Relaxed structures from a DFT study of the reaction O-Hf(NEtMe)3* + MeNH2 → O-Hf(NHMe)(NEtMe)2* + HNEtMe (co-reactant's ligand exchange; following O-H* + Hf(NEtMe)4 → O-Hf(NEtMe)3* + HNEtMe; the grafted Hf is bonded to one O and one OH of the surface) on α-cristobalite SiO2(101) with 4.9 single silanols per nm²

They can include metastable forms and reference structures, such as a clean host or a free molecule. Learned potentials proposed many of the starting structures, and made any amorphous part.

A slab (C10H44HfN4O64Si32), relaxed in r2SCAN+rVV10 with the first 40 atoms held:
155
Lattice="12.8567 0 0 -2.0524 12.6918 0 0 0 27.5" pbc="T T F"
H 7.08 2.814 6
H 3.353 5.987 6
H -0.375 9.16 6
H 8.755 12.333 6
H 1.73 0.184 6.474
H 10.859 3.357 6.474
H 7.132 6.53 6.474
H 3.405 9.703 6.474
O 5.86 1.102 7.332
O 2.133 4.275 7.332
O 11.262 7.448 7.332
O 7.535 10.621 7.332
Si 6.589 2.542 7.355
Si 2.862 5.715 7.355
Si -0.866 8.888 7.355
Si 8.264 12.061 7.355
Si 2.254 0.295 7.843
O 9.267 0.518 7.773
Si 11.383 3.467 7.843
O 5.539 3.691 7.773
Si 7.656 6.64 7.843
O 1.812 6.864 7.773
Si 3.929 9.813 7.843
O 10.941 10.037 7.773
O 0 2.816 7.898
O 9.129 5.989 7.898
O 5.402 9.162 7.898
O 1.675 12.335 7.898
Si 5.232 0.017 8.345
O 2.383 1.84 8.29
Si 1.505 3.19 8.345
O 11.512 5.013 8.29
Si 10.634 6.363 8.345
O 7.785 8.186 8.29
Si 6.907 9.536 8.345
O 4.058 11.358 8.29
O 7.806 2.577 8.414
O 4.078 5.75 8.414
O 0.351 8.923 8.414
O 9.481 12.096 8.414
Si 9.1 1.72 8.844
Si 5.381 4.893 8.849
O 10.408 2.668 8.867
O 6.68 5.853 8.862
Si 1.65 8.062 8.853
O 2.952 9.02 8.863
Si 10.781 11.24 8.859
O -0.774 12.195 8.862
O 5.218 0.682 9.816
O 1.551 3.793 9.839
O 10.663 6.996 9.827
O 6.924 10.178 9.827
O 8.844 1.144 10.331
O 5.226 4.314 10.347
O 1.468 7.456 10.34
O 10.597 10.697 10.37
O 9.252 5.282 11.233
O 5.485 8.485 11.222
O 1.745 11.689 11.219
Si 4.563 0.42 11.266
O 0.096 2.157 11.303
Si 0.893 3.57 11.293
Si 10.015 6.713 11.272
Si 6.274 9.895 11.27
O -0.121 4.793 11.577
O 8.974 7.9 11.619
O 3.574 1.617 11.695
O 5.239 11.075 11.655
Si 9.4 1.304 11.839
O 10.862 0.65 11.946
Si 5.713 4.529 11.876
Si 1.942 7.675 11.874
Si 11.079 10.867 11.912
O 7.178 3.903 12.144
O 3.42 7.066 12.131
O -0.302 10.262 12.129
O 2.059 9.244 12.212
O 5.78 0.435 12.341
O 9.547 2.856 12.269
O 5.829 6.095 12.254
Si 12.36 1.095 12.379
O 2.04 3.592 12.435
Si 8.734 4.25 12.376
O 11.165 6.726 12.404
Si 4.965 7.452 12.363
O 7.438 9.904 12.392
Si 1.255 10.642 12.372
O -1.698 12.417 12.373
Si 8.761 9.042 12.749
Si 5.025 12.26 12.723
O 8.375 0.519 12.823
Si 3.383 2.769 12.829
O 4.655 3.776 12.825
Si -0.358 5.874 12.772
O 0.909 6.892 12.844
O 10.032 10.031 12.826
O 8.984 4.92 13.843
O 5.177 8.139 13.832
O 1.594 11.288 13.789
O 12.412 1.731 13.873
H 12.185 2.665 13.964
H 9.903 4.911 14.15
H 6.215 1.816 14.164
O -0.651 5.109 14.158
H 6.09 8.129 14.154
O 8.407 8.34 14.179
O 4.639 11.635 14.199
O 3.158 2.199 14.315
H 8.793 7.473 14.344
H 4.941 10.743 14.417
H 0.181 4.786 14.727
H 2.427 8.581 14.843
H 3.891 1.797 14.89
H -1.05 10.483 15.049
H 1.822 0.151 15.077
C 6.224 1.882 15.25
H 1.751 3.459 15.31
H 10.491 11.646 15.259
H 6.098 2.944 15.495
H 2.074 5.04 15.48
Hf 2.48 11.788 15.487
H 7.217 1.574 15.605
N 1.34 4.348 15.597
C -1.475 11.225 15.729
N 5.151 1.08 15.836
C 2.118 8.521 15.889
H 1.203 9.107 16.015
C -0.456 12.322 16.013
H 1.873 7.479 16.104
H 4.129 8.409 16.638
N 3.534 10.415 16.565
H 11.068 10.711 16.639
N 0.789 11.836 16.605
H 1.146 0.388 16.676
C 3.226 9.018 16.801
H 4.091 3.359 16.939
C 0.883 4.308 16.992
H 0.156 3.504 17.098
H 5.593 10.279 17.059
H 4.914 11.91 17.115
H 2.935 2.044 17.2
H 0.385 5.248 17.234
C 4.989 1.414 17.264
C 4.693 10.857 17.318
C 3.901 2.448 17.512
H 5.951 1.771 17.656
H 1.691 4.141 17.708
H 4.748 0.516 17.846
H 2.94 8.869 17.856
C 0.638 11.441 17.987
H -0.108 10.647 18.122
H 4.542 10.752 18.403
H 1.586 11.067 18.381
H 3.841 2.713 18.571
H 0.323 12.29 18.616

A slab (C10H44HfN4O64Si32), relaxed in r2SCAN+rVV10 with the first 40 atoms held:
155
Lattice="12.8567 0 0 -2.0524 12.6918 0 0 0 27.5" pbc="T T F"
H 7.08 2.814 6
H 3.353 5.987 6
H -0.375 9.16 6
H 8.755 12.333 6
H 1.73 0.184 6.474
H 10.859 3.357 6.474
H 7.132 6.53 6.474
H 3.405 9.703 6.474
O 5.86 1.102 7.332
O 2.133 4.275 7.332
O 11.262 7.448 7.332
O 7.535 10.621 7.332
Si 6.589 2.542 7.355
Si 2.862 5.715 7.355
Si -0.866 8.888 7.355
Si 8.264 12.061 7.355
Si 2.254 0.295 7.843
O 9.267 0.518 7.773
Si 11.383 3.467 7.843
O 5.539 3.691 7.773
Si 7.656 6.64 7.843
O 1.812 6.864 7.773
Si 3.929 9.813 7.843
O 10.941 10.037 7.773
O 0 2.816 7.898
O 9.129 5.989 7.898
O 5.402 9.162 7.898
O 1.675 12.335 7.898
Si 5.232 0.017 8.345
O 2.383 1.84 8.29
Si 1.505 3.19 8.345
O 11.512 5.013 8.29
Si 10.634 6.363 8.345
O 7.785 8.186 8.29
Si 6.907 9.536 8.345
O 4.058 11.358 8.29
O 7.806 2.577 8.414
O 4.078 5.75 8.414
O 0.351 8.923 8.414
O 9.481 12.096 8.414
Si 9.105 1.719 8.849
O 10.407 2.673 8.865
Si 5.381 4.893 8.851
O 6.679 5.853 8.862
Si 1.651 8.063 8.85
O 2.952 9.022 8.862
Si 10.781 11.237 8.852
O -0.777 12.196 8.863
O 5.218 0.69 9.813
O 1.51 3.809 9.838
O 10.654 7.012 9.817
O 6.919 10.184 9.826
O 8.905 1.131 10.342
O 1.477 7.456 10.336
O 10.598 10.645 10.342
O 5.225 4.317 10.352
O 9.22 5.336 11.243
O 5.468 8.521 11.239
O 1.71 11.725 11.211
Si 4.546 0.446 11.257
O 0.07 2.195 11.329
Si 0.856 3.613 11.301
Si 9.992 6.762 11.26
Si 6.265 9.927 11.271
O -0.139 4.843 11.619
O 8.954 7.958 11.588
O 5.239 11.119 11.645
O 3.565 1.656 11.671
Si 9.41 1.34 11.866
Si 5.704 4.548 11.882
Si 1.948 7.706 11.865
Si 11.091 10.853 11.872
O 10.866 0.695 12.095
O -0.298 10.236 12.118
O 9.536 2.902 12.236
O 7.168 3.932 12.17
O 5.82 6.117 12.243
O 3.415 7.083 12.15
O 2.09 9.28 12.17
O -1.654 12.422 12.233
O 5.752 0.455 12.342
Si 12.402 1.092 12.399
O 2.027 3.633 12.42
Si 8.727 4.29 12.384
O 11.146 6.807 12.384
Si 4.96 7.474 12.373
O 7.425 9.946 12.398
Si 1.251 10.653 12.353
Si 8.754 9.083 12.736
Si 5.012 12.299 12.716
O 8.348 0.572 12.826
Si 3.362 2.802 12.808
O 4.64 3.799 12.835
Si -0.385 5.959 12.783
O 0.896 6.962 12.841
O 10.027 10.072 12.815
O 5.184 8.145 13.847
O 1.584 11.29 13.777
O 12.524 1.658 13.914
O 8.996 4.944 13.852
H 6.157 1.843 14.149
H 0.555 1.834 14.244
H 9.915 4.908 14.161
O -0.709 5.295 14.208
H 6.1 8.137 14.159
O 8.411 8.369 14.163
O 4.624 11.669 14.193
O 3.082 2.203 14.281
H 8.831 7.521 14.341
H 4.963 10.797 14.432
H 0.091 4.912 14.719
H 2.496 8.591 14.841
H 3.81 1.793 14.867
H 1.807 0.047 15.019
H -1.066 10.388 15.065
C 6.15 1.914 15.234
H 2.071 5.337 15.221
H 10.472 11.554 15.237
H 1.945 3.726 15.354
H 6.018 2.977 15.473
N 1.455 4.597 15.545
Hf 2.471 11.793 15.473
H 7.138 1.61 15.605
C -1.494 11.15 15.721
N 5.071 1.111 15.81
C 2.178 8.53 15.885
H 1.252 9.101 16.001
C -0.479 12.259 15.974
H 1.949 7.487 16.106
H 1.117 0.346 16.609
N 3.544 10.454 16.573
H 11.048 10.665 16.647
N 0.769 11.803 16.58
H 4.185 8.46 16.652
C 3.267 9.05 16.806
H 4.066 3.424 16.881
C 1.172 4.751 16.976
H 0.567 5.645 17.129
H 5.601 10.378 17.092
H 4.874 11.989 17.134
C 4.898 1.457 17.236
H 2.862 2.154 17.152
H 0.589 3.895 17.314
C 4.681 10.93 17.337
C 3.841 2.527 17.463
H 5.864 1.788 17.639
H 2.069 4.823 17.599
H 4.621 0.569 17.817
H 2.974 8.894 17.859
C 0.614 11.415 17.964
H -0.101 10.593 18.098
H 4.52 10.826 18.421
H 1.571 11.083 18.373
H 3.783 2.808 18.518
H 0.256 12.257 18.58

A slab (C10H44HfN4O64Si32), relaxed in r2SCAN+rVV10 with the first 40 atoms held:
155
Lattice="12.8567 0 0 -2.0524 12.6918 0 0 0 27.5" pbc="T T F"
H 7.08 2.814 6
H 3.353 5.987 6
H -0.375 9.16 6
H 8.755 12.333 6
H 1.73 0.184 6.474
H 10.859 3.357 6.474
H 7.132 6.53 6.474
H 3.405 9.703 6.474
O 5.86 1.102 7.332
O 2.133 4.275 7.332
O 11.262 7.448 7.332
O 7.535 10.621 7.332
Si 6.589 2.542 7.355
Si 2.862 5.715 7.355
Si -0.866 8.888 7.355
Si 8.264 12.061 7.355
Si 2.254 0.295 7.843
O 9.267 0.518 7.773
Si 11.383 3.467 7.843
O 5.539 3.691 7.773
Si 7.656 6.64 7.843
O 1.812 6.864 7.773
Si 3.929 9.813 7.843
O 10.941 10.037 7.773
O 0 2.816 7.898
O 9.129 5.989 7.898
O 5.402 9.162 7.898
O 1.675 12.335 7.898
Si 5.232 0.017 8.345
O 2.383 1.84 8.29
Si 1.505 3.19 8.345
O 11.512 5.013 8.29
Si 10.634 6.363 8.345
O 7.785 8.186 8.29
Si 6.907 9.536 8.345
O 4.058 11.358 8.29
O 7.806 2.577 8.414
O 4.078 5.75 8.414
O 0.351 8.923 8.414
O 9.481 12.096 8.414
Si 9.105 1.719 8.849
Si 1.651 8.063 8.85
O 10.407 2.673 8.865
Si 5.381 4.893 8.851
O 6.679 5.853 8.862
O 2.952 9.022 8.862
Si 10.781 11.237 8.851
O -0.777 12.196 8.863
O 5.219 0.69 9.813
O 1.508 3.808 9.838
O 10.655 7.012 9.817
O 6.92 10.184 9.825
O 8.904 1.132 10.342
O 1.476 7.457 10.335
O 10.598 10.644 10.341
O 5.226 4.319 10.354
O 9.225 5.333 11.243
O 5.471 8.518 11.237
O 1.71 11.726 11.209
Si 4.546 0.446 11.256
O 0.068 2.196 11.333
Si 0.856 3.613 11.303
Si 9.994 6.76 11.261
Si 6.267 9.925 11.271
O -0.137 4.845 11.621
O 8.955 7.955 11.588
O 5.238 11.116 11.644
O 3.566 1.656 11.671
Si 9.409 1.339 11.867
Si 5.706 4.549 11.884
Si 1.948 7.707 11.864
Si 11.091 10.851 11.871
O 10.865 0.695 12.094
O 3.416 7.084 12.145
O -0.297 10.236 12.118
O 9.536 2.9 12.241
O 7.17 3.935 12.171
O 5.819 6.118 12.248
O 2.093 9.282 12.167
O -1.654 12.42 12.231
O 5.751 0.453 12.343
Si 12.401 1.09 12.4
O 2.029 3.633 12.42
Si 8.73 4.29 12.386
O 11.148 6.808 12.385
Si 4.959 7.475 12.373
O 7.426 9.945 12.397
Si 1.252 10.653 12.35
Si 8.754 9.08 12.736
Si 5.01 12.295 12.716
O 8.348 0.568 12.826
Si 3.364 2.802 12.808
O 4.643 3.796 12.837
Si -0.382 5.961 12.786
O 0.896 6.967 12.84
O 10.028 10.07 12.813
O 5.179 8.152 13.845
O 1.584 11.291 13.775
O 12.528 1.653 13.916
O 9 4.946 13.853
H 6.174 1.846 14.149
H 9.92 4.913 14.16
O -0.704 5.299 14.21
H 6.093 8.141 14.161
O 8.412 8.368 14.163
O 4.621 11.662 14.192
H 0.564 1.777 14.257
O 3.084 2.203 14.282
H 8.826 7.516 14.338
H 4.954 10.785 14.422
H 0.097 4.915 14.727
H 2.474 8.591 14.833
H 3.813 1.795 14.864
H 1.796 0.032 14.986
H -1.07 10.375 15.079
C 6.167 1.91 15.235
H 10.462 11.537 15.236
H 1.874 3.67 15.362
H 2.077 5.277 15.362
H 6.04 2.972 15.482
Hf 2.471 11.794 15.469
H 7.154 1.6 15.603
N 1.409 4.547 15.587
C -1.499 11.147 15.723
N 5.087 1.106 15.806
C 2.144 8.535 15.873
H 1.223 9.117 15.977
C -0.488 12.265 15.952
H 1.899 7.494 16.091
H 1.104 0.364 16.569
N 3.525 10.444 16.574
N 0.76 11.825 16.567
H 4.14 8.443 16.663
H 11.049 10.678 16.659
C 3.228 9.044 16.806
H 4.035 3.389 16.905
C 1.034 4.608 17.004
H 5.577 10.334 17.103
H 4.878 11.957 17.141
C 4.915 1.438 17.234
H 2.864 2.086 17.166
H 0.334 3.8 17.218
H 0.521 5.55 17.198
C 4.666 10.902 17.344
C 3.834 2.48 17.478
H 5.876 1.789 17.634
H 1.882 4.522 17.69
H 4.665 0.541 17.813
H 2.921 8.892 17.856
C 0.608 11.472 17.96
H -0.124 10.669 18.117
H 4.498 10.8 18.427
H 1.561 11.125 18.368
H 3.774 2.746 18.536
H 0.276 12.334 18.562

A slab (C10H44HfN4O64Si32), relaxed in r2SCAN+rVV10 with the first 40 atoms held:
155
Lattice="12.8567 0 0 -2.0524 12.6918 0 0 0 27.5" pbc="T T F"
H 7.08 2.814 6
H 3.353 5.987 6
H -0.375 9.16 6
H 8.755 12.333 6
H 1.73 0.184 6.474
H 10.859 3.357 6.474
H 7.132 6.53 6.474
H 3.405 9.703 6.474
O 5.86 1.102 7.332
O 2.133 4.275 7.332
O 11.262 7.448 7.332
O 7.535 10.621 7.332
Si 6.589 2.542 7.355
Si 2.862 5.715 7.355
Si -0.866 8.888 7.355
Si 8.264 12.061 7.355
Si 2.254 0.294 7.843
O 9.266 0.518 7.774
Si 11.383 3.467 7.843
O 5.539 3.691 7.774
Si 7.656 6.64 7.843
O 1.812 6.864 7.774
Si 3.929 9.813 7.843
O 10.942 10.037 7.774
O 0 2.816 7.898
O 9.129 5.989 7.898
O 5.402 9.162 7.898
O 1.675 12.335 7.898
Si 5.232 0.017 8.345
O 2.383 1.84 8.29
Si 1.505 3.19 8.345
O 11.512 5.013 8.29
Si 10.634 6.363 8.345
O 7.785 8.186 8.29
Si 6.907 9.536 8.345
O 4.058 11.358 8.29
O 7.806 2.577 8.414
O 4.078 5.75 8.414
O 0.351 8.923 8.414
O 9.48 12.096 8.414
Si 5.378 4.891 8.848
Si 1.647 8.063 8.847
Si 9.106 1.719 8.858
O 10.407 2.676 8.863
O 6.678 5.852 8.864
O 2.955 9.013 8.866
Si 10.786 11.24 8.851
O -0.777 12.201 8.863
O 5.222 0.706 9.796
O 1.533 3.823 9.828
O 10.664 7.005 9.823
O 6.893 10.156 9.844
O 5.199 4.305 10.341
O 1.42 7.455 10.325
O 8.938 1.151 10.364
O 10.633 10.66 10.352
O 9.208 5.336 11.231
O 1.789 11.7 11.214
Si 4.576 0.451 11.25
O 0.062 2.175 11.255
Si 0.869 3.581 11.273
Si 9.999 6.748 11.262
Si 6.271 9.969 11.322
O 5.477 8.557 11.373
O 3.543 1.636 11.629
O -0.147 4.798 11.595
O 8.976 7.952 11.604
O 5.276 11.172 11.704
Si 1.929 7.675 11.842
Si 9.409 1.361 11.903
Si 5.672 4.517 11.871
Si -1.712 10.876 11.877
O 3.39 7.002 12.037
O 7.145 3.911 12.131
O -0.242 10.279 12.139
O 10.878 0.742 12.171
O 5.793 6.086 12.241
O 2.103 9.233 12.184
O 5.787 0.534 12.309
O 9.536 2.932 12.272
O -1.639 12.443 12.257
Si 12.43 1.12 12.39
O 2.008 3.594 12.417
Si 8.688 4.299 12.37
O 11.152 6.768 12.397
Si 4.909 7.428 12.37
O 7.481 9.969 12.409
Si 1.327 10.649 12.375
Si -0.374 5.913 12.745
Si 8.811 9.097 12.731
Si 3.346 2.752 12.798
O 4.617 3.765 12.828
O 0.889 6.921 12.835
O 10.078 10.088 12.812
Si 4.989 12.335 12.817
O 8.364 0.6 12.869
O 8.893 5.005 13.831
O 1.705 11.269 13.787
O -0.192 1.778 13.866
O 5.063 8.042 13.882
H 0.711 1.722 14.211
H 6.219 1.867 14.2
O 3.063 2.111 14.241
H 9.8 4.991 14.166
O -0.707 5.189 14.168
H 8.617 7.454 14.235
O 8.56 8.416 14.195
H -0.331 4.313 14.309
O 4.615 11.747 14.253
H 4.626 7.545 14.579
H 7.9 11.54 14.633
H 6.706 9.427 14.723
H 3.795 1.729 14.838
H 5.633 10.774 14.842
H -0.084 12.601 14.926
H 2.813 8.775 14.95
H -0.887 10.241 15.063
H 10.655 11.414 15.174
C 6.144 1.983 15.278
N 6.431 10.213 15.316
Hf 2.732 11.779 15.431
H 5.943 3.046 15.463
C 7.575 11.114 15.581
H 7.125 1.751 15.716
C -1.316 11.03 15.686
N 5.078 1.145 15.832
C -0.3 12.15 15.898
C 2.449 8.585 15.966
H 8.392 10.559 16.034
H 2.31 7.508 16.081
H 1.471 9.063 16.056
H 6.037 9.836 16.174
H 7.243 11.917 16.234
H 1.29 0.251 16.515
N 0.952 11.72 16.502
H -1.639 10.584 16.629
H 4.065 3.56 16.698
N 3.69 10.537 16.787
H 2.793 2.365 16.946
H 4.356 8.549 16.994
C 3.413 9.138 17.006
C 4.785 1.573 17.213
C 3.766 2.702 17.305
H 4.734 12.162 17.616
H 5.726 1.887 17.691
H 4.412 0.726 17.794
C 4.505 11.112 17.829
C 0.77 11.348 17.886
H 2.995 8.974 18.014
H 0.118 10.471 18.015
H 5.474 10.588 17.959
H 3.656 3.038 18.339
H 1.728 11.105 18.348
H 0.315 12.166 18.472
H 4.021 11.074 18.819

A slab (C9H39HfN3O64Si32), relaxed in r2SCAN+rVV10 with the first 40 atoms held:
148
Lattice="12.8567 0 0 -2.0524 12.6918 0 0 0 27.5" pbc="T T F"
H 7.08 2.814 6
H 3.353 5.987 6
H -0.375 9.16 6
H 8.755 12.333 6
H 1.73 0.184 6.474
H 10.859 3.357 6.474
H 7.132 6.53 6.474
H 3.405 9.703 6.474
O 5.86 1.102 7.332
O 2.133 4.275 7.332
O 11.262 7.448 7.332
O 7.535 10.621 7.332
Si 6.589 2.542 7.355
Si 2.862 5.715 7.355
Si -0.866 8.888 7.355
Si 8.264 12.061 7.355
Si 2.254 0.294 7.843
O 9.266 0.518 7.774
Si 11.383 3.467 7.843
O 5.539 3.691 7.774
Si 7.656 6.64 7.843
O 1.812 6.864 7.774
Si 3.929 9.813 7.843
O 10.942 10.037 7.774
O 0 2.816 7.898
O 9.129 5.989 7.898
O 5.402 9.162 7.898
O 1.675 12.335 7.898
Si 5.232 0.017 8.345
O 2.383 1.84 8.29
Si 1.505 3.19 8.345
O 11.512 5.013 8.29
Si 10.634 6.363 8.345
O 7.785 8.186 8.29
Si 6.907 9.536 8.345
O 4.058 11.358 8.29
O 7.806 2.577 8.414
O 4.078 5.75 8.414
O 0.351 8.923 8.414
O 9.48 12.096 8.414
Si 9.105 1.719 8.852
O 10.407 2.675 8.865
Si 5.379 4.892 8.852
O 6.68 5.85 8.863
Si 1.651 8.063 8.852
O 2.952 9.02 8.864
Si 10.78 11.238 8.854
O -0.776 12.194 8.864
O 5.225 0.692 9.808
O 1.532 3.819 9.829
O 10.659 6.997 9.827
O 6.913 10.187 9.824
O 1.47 7.46 10.34
O 8.918 1.142 10.353
O 5.2 4.319 10.351
O 10.582 10.663 10.351
Si 4.552 0.432 11.25
O 0.071 2.157 11.245
O 9.213 5.326 11.247
O 5.494 8.498 11.233
O 1.738 11.698 11.188
Si 0.866 3.57 11.273
Si 9.997 6.744 11.27
Si 6.269 9.918 11.274
O 3.552 1.63 11.65
O -0.15 4.785 11.6
O 8.977 7.949 11.61
O 5.232 11.094 11.666
Si 9.401 1.343 11.886
Si 5.672 4.527 11.886
Si 1.946 7.693 11.872
Si 11.085 10.856 11.88
O 10.869 0.73 12.134
O 7.142 3.91 12.143
O 3.419 7.084 12.138
O -0.3 10.243 12.093
O 2.068 9.261 12.204
O 5.758 0.453 12.332
O 9.513 2.905 12.276
O 5.803 6.093 12.263
Si 1.25 10.651 12.342
O -1.664 12.421 12.269
Si 12.417 1.11 12.379
O 2.006 3.585 12.416
Si 8.688 4.288 12.383
O 11.156 6.764 12.399
Si 4.964 7.465 12.372
O 7.443 9.947 12.385
Si -0.37 5.909 12.746
Si 8.76 9.081 12.748
Si 5.001 12.282 12.734
O 8.346 0.552 12.831
Si 3.345 2.756 12.811
O 4.617 3.762 12.835
O 0.895 6.914 12.829
O 10.038 10.067 12.836
O -0.226 1.791 13.845
O 8.913 4.969 13.849
O 5.194 8.158 13.834
O 1.56 11.319 13.754
H 0.661 1.711 14.222
H 6.149 1.78 14.198
H 9.821 4.932 14.181
O -0.705 5.192 14.171
H 6.107 8.148 14.154
O 8.4 8.372 14.172
O 4.597 11.665 14.206
O 3.053 2.112 14.254
H -0.304 4.331 14.335
H 8.77 7.498 14.336
H 4.883 10.767 14.416
H -0.483 12.333 14.77
H 3.777 1.772 14.877
C 6.138 1.873 15.282
H 6.023 2.942 15.497
Hf 2.331 11.829 15.502
H 7.119 1.56 15.664
H 3.506 8.413 15.742
H 1.874 9.068 15.761
C -0.665 12.199 15.837
N 5.045 1.097 15.868
H -1.421 11.405 15.944
H 0.941 0.437 16.217
C 2.806 9.013 16.342
N 3.327 10.371 16.494
N 0.57 11.848 16.519
H 5.35 9.776 16.692
H 4.226 3.542 16.805
H 2.885 2.424 17.062
H 5.005 11.467 17.099
C 4.61 10.448 17.157
C 4.83 1.51 17.268
C 3.885 2.697 17.406
H 2.084 7.308 17.449
H 5.802 1.747 17.72
C 2.521 8.287 17.653
H 4.426 0.67 17.845
H -0.279 10.508 17.894
C 0.346 11.417 17.89
H 3.436 8.126 18.225
H 4.557 10.179 18.22
H 1.823 8.853 18.272
H 1.311 11.132 18.318
H 3.816 3.027 18.445
H 0.726 0.002 18.459
H 2.312 0.698 18.798
C -0.313 12.461 18.788
H -0.377 12.087 19.813

A slab (C7H35HfN3O64Si32), relaxed in r2SCAN+rVV10 with the first 40 atoms held:
142
Lattice="12.8567 0 0 -2.0524 12.6918 0 0 0 27.5" pbc="T T F"
H 7.08 2.814 6
H 3.353 5.987 6
H -0.375 9.16 6
H 8.755 12.333 6
H 1.73 0.184 6.474
H 10.859 3.357 6.474
H 7.132 6.53 6.474
H 3.405 9.703 6.474
O 5.86 1.102 7.332
O 2.133 4.275 7.332
O 11.262 7.448 7.332
O 7.535 10.621 7.332
Si 6.589 2.542 7.355
Si 2.862 5.715 7.355
Si -0.866 8.888 7.355
Si 8.264 12.061 7.355
Si 2.254 0.295 7.843
O 9.267 0.518 7.773
Si 11.383 3.467 7.843
O 5.539 3.691 7.773
Si 7.656 6.64 7.843
O 1.812 6.864 7.773
Si 3.929 9.813 7.843
O 10.941 10.037 7.773
O 0 2.816 7.898
O 9.129 5.989 7.898
O 5.402 9.162 7.898
O 1.675 12.335 7.898
Si 5.232 0.017 8.345
O 2.383 1.84 8.29
Si 1.505 3.19 8.345
O 11.512 5.013 8.29
Si 10.634 6.363 8.345
O 7.785 8.186 8.29
Si 6.907 9.536 8.345
O 4.058 11.358 8.29
O 7.806 2.577 8.414
O 4.078 5.75 8.414
O 0.351 8.923 8.414
O 9.481 12.096 8.414
Si 1.651 8.062 8.849
Si 9.108 1.72 8.852
O 10.407 2.678 8.864
Si 5.379 4.892 8.852
O 6.679 5.85 8.862
O 2.951 9.022 8.863
Si 10.781 11.238 8.853
O -0.776 12.194 8.863
O 5.223 0.673 9.819
O 1.521 3.833 9.822
O 10.657 7.006 9.823
O 6.907 10.189 9.824
O 5.202 4.315 10.349
O 1.47 7.444 10.33
O 10.584 10.66 10.348
O 8.941 1.146 10.357
O 9.187 5.357 11.24
O 5.449 8.54 11.243
Si 4.541 0.463 11.266
O 0.073 2.181 11.26
Si 0.854 3.602 11.267
Si 9.979 6.77 11.262
Si 6.247 9.946 11.272
O 1.704 11.742 11.258
O 3.558 1.689 11.622
O -0.173 4.812 11.586
O 8.962 7.98 11.589
O 5.232 11.149 11.65
Si 9.415 1.374 11.891
Si 5.668 4.547 11.883
Si 1.936 7.698 11.86
Si 11.077 10.864 11.88
O -0.317 10.239 12.114
O 10.878 0.767 12.181
O 7.135 3.929 12.157
O 5.802 6.12 12.227
O 3.404 7.089 12.151
O 2.062 9.273 12.154
O 9.517 2.941 12.258
O -1.664 12.431 12.252
O 5.743 0.492 12.359
Si 12.437 1.127 12.397
O 2.002 3.647 12.399
Si 8.681 4.315 12.38
O 11.132 6.788 12.398
Si 4.949 7.481 12.372
O 7.415 9.964 12.391
Si 1.232 10.647 12.373
Si -0.391 5.934 12.735
Si 8.739 9.1 12.738
Si 5.001 12.329 12.725
O 8.344 0.598 12.833
Si 3.331 2.801 12.795
O 4.609 3.801 12.842
O 0.873 6.939 12.819
O 10.011 10.091 12.828
O 8.918 4.993 13.845
O 5.188 8.147 13.842
O 1.544 11.227 13.821
O -0.16 1.783 13.866
H 0.762 1.784 14.167
O 3.006 2.141 14.22
H 9.829 4.96 14.169
O -0.727 5.215 14.16
H 6.104 8.139 14.152
O 8.386 8.376 14.157
O 4.618 11.695 14.201
H -0.304 4.368 14.338
H 8.766 7.505 14.315
H 6.299 1.811 14.416
H 4.994 10.843 14.46
H 2.588 8.574 14.719
H 3.728 1.683 14.788
H -1.027 10.478 15.076
H 1.953 0.096 15.33
H 10.572 11.689 15.366
C 6.05 1.857 15.476
Hf 2.479 11.641 15.52
H 5.838 2.907 15.697
N 4.884 1.011 15.764
C 2.329 8.386 15.764
C -1.427 11.18 15.812
H 2.177 7.312 15.876
H 6.943 1.567 16.041
H 1.378 8.883 15.981
C -0.356 12.189 16.212
H 4.364 8.337 16.447
N 3.654 10.309 16.519
H 4.47 1.307 16.643
C 3.437 8.884 16.675
H 11.068 10.608 16.668
N 0.869 11.587 16.734
H 1.287 0.204 16.951
H 5.724 10.301 16.994
H 4.921 11.869 17.153
C 4.783 10.791 17.29
H 3.192 8.654 17.725
H 0.004 10.12 18.007
C 0.697 10.972 18.032
H 1.656 10.605 18.4
H 4.651 10.611 18.367
H 0.302 11.69 18.765
